Relaxed surfaces of TcNi3Ge4 (Pm)

Miller indices refer to the conventional cell with roughly a = 5.5 Å, b = 3.3 Å, c = 6.1 Å, beta = 90.1°. A slab's termination, or an adsorbate's site, needn't be the most stable one. Unless it was free, the lattice is the bulk crystal's, which may come from another functional.

A (101) slab (8 Ge, 6 Ni and 2 Tc atoms), relaxed in RPBE with the first 8 atoms held:
16
Lattice="3.3389 0 0 0 8.3845 0 0 0 21.8378" pbc="T T F"
Ge 1.669 7.204 6.016
Tc 0 0.697 6.718
Ge 1.669 2.609 6.678
Ni 1.669 4.988 7.028
Ni 0 3.276 8.367
Ni 1.669 7.479 8.38
Ge 0 5.703 8.56
Ge 0 0.767 9.199
Ge 1.669 2.912 10.165
Ge 1.669 6.557 10.752
Ni 1.669 0.542 10.947
Tc 0 4.654 10.97
Ni 0 7.237 12.366
Ni 1.669 3.039 12.604
Ge 0 1.237 12.677
Ge 0 4.928 13.402

A (101) slab (8 Ge, 6 Ni and 2 Tc atoms), relaxed in RPBE with the first 8 atoms held:
16
Lattice="3.3389 0 0 0 8.3845 0 0 0 21.8378" pbc="T T F"
Ge 0 4.893 5.974
Ge 0 1.206 6.662
Ni 1.669 3.007 6.767
Ni 0 7.202 6.981
Ni 1.669 0.506 8.382
Tc 0 4.632 8.417
Ge 1.669 6.521 8.592
Ge 1.669 2.904 9.199
Ge 0 0.777 10.201
Ge 0 5.676 10.788
Ni 1.669 7.493 10.919
Ni 0 3.211 10.985
Ni 1.669 4.952 12.304
Tc 0 0.669 12.661
Ge 1.669 2.582 12.697
Ge 1.669 7.163 13.296

A (101) slab with H added as an adsorbate (16 Ge, 1 H, 12 Ni and 4 Tc atoms), relaxed in RPBE with the first 16 atoms held:
33
Lattice="6.6777 0 0 0 8.3845 0 0 0 21.8378" pbc="T T F"
Ge 0 4.893 5.974
Ge 3.339 4.893 5.974
Ge 0 1.206 6.662
Ge 3.339 1.206 6.662
Ni 1.669 3.007 6.767
Ni 5.008 3.007 6.767
Ni 0 7.202 6.981
Ni 3.339 7.202 6.981
Ni 1.669 0.506 8.382
Ni 5.008 0.506 8.382
Tc 0 4.632 8.417
Tc 3.339 4.632 8.417
Ge 1.669 6.521 8.592
Ge 5.008 6.521 8.592
Ge 1.669 2.904 9.199
Ge 5.008 2.904 9.199
Ge 0.001 0.784 10.204
Ge 3.338 0.784 10.204
Ge 0.004 5.674 10.783
Ge 3.335 5.674 10.783
Ni 1.669 7.475 10.946
Ni 5.008 7.501 10.919
Ni 0.002 3.224 10.985
Ni 3.337 3.224 10.985
Ni 1.669 4.97 12.35
Ni 5.008 4.997 12.316
Tc 3.357 0.701 12.663
Tc 6.659 0.701 12.663
Ge 1.669 2.611 12.682
Ge 5.008 2.63 12.695
Ge 5.008 7.198 13.31
Ge 1.669 7.311 13.324
H 1.669 5.659 13.844

A (101) slab with H added as an adsorbate (16 Ge, 1 H, 12 Ni and 4 Tc atoms), relaxed in RPBE with the first 16 atoms held:
33
Lattice="6.6777 0 0 0 8.3845 0 0 0 21.8378" pbc="T T F"
Ge 0 4.893 5.974
Ge 3.339 4.893 5.974
Ge 0 1.206 6.662
Ge 3.339 1.206 6.662
Ni 1.669 3.007 6.767
Ni 5.008 3.007 6.767
Ni 0 7.202 6.981
Ni 3.339 7.202 6.981
Ni 1.669 0.506 8.382
Ni 5.008 0.506 8.382
Tc 0 4.632 8.417
Tc 3.339 4.632 8.417
Ge 1.669 6.521 8.592
Ge 5.008 6.521 8.592
Ge 1.669 2.904 9.199
Ge 5.008 2.904 9.199
Ge 0 0.771 10.213
Ge 3.339 0.785 10.206
Ge 0 5.683 10.774
Ge 3.339 5.658 10.79
Ni 1.674 7.497 10.939
Ni 5.004 7.497 10.939
Ni 0 3.213 10.973
Ni 3.339 3.212 10.993
Ni 1.643 4.963 12.316
Ni 5.035 4.963 12.316
Tc 0 0.666 12.688
Tc 3.339 0.706 12.666
Ge 1.645 2.609 12.691
Ge 5.032 2.609 12.691
Ge 1.842 7.135 13.317
Ge 4.836 7.135 13.317
H 0 7.733 13.843

A (101) slab with H added as an adsorbate (16 Ge, 1 H, 12 Ni and 4 Tc atoms), relaxed in RPBE with the first 16 atoms held:
33
Lattice="6.6777 0 0 0 8.3845 0 0 0 21.8378" pbc="T T F"
Ge 0 4.893 5.974
Ge 3.339 4.893 5.974
Ge 0 1.206 6.662
Ge 3.339 1.206 6.662
Ni 1.669 3.007 6.767
Ni 5.008 3.007 6.767
Ni 0 7.202 6.981
Ni 3.339 7.202 6.981
Ni 1.669 0.506 8.382
Ni 5.008 0.506 8.382
Tc 0 4.632 8.417
Tc 3.339 4.632 8.417
Ge 1.669 6.521 8.592
Ge 5.008 6.521 8.592
Ge 1.669 2.904 9.199
Ge 5.008 2.904 9.199
Ge 0 0.729 10.193
Ge 3.339 0.812 10.204
Ge 0 5.757 10.68
Ni 0 3.19 10.928
Ni 1.745 7.479 10.936
Ni 4.933 7.479 10.936
Ni 3.339 3.23 11.036
Ge 3.339 5.61 10.952
Ni 1.414 4.964 12.392
Ni 5.264 4.964 12.392
Tc 0 0.647 12.64
Tc 3.339 0.698 12.676
Ge 1.631 2.577 12.68
Ge 5.046 2.577 12.68
H 0 5.033 13.27
Ge 1.695 7.193 13.319
Ge 4.982 7.193 13.319
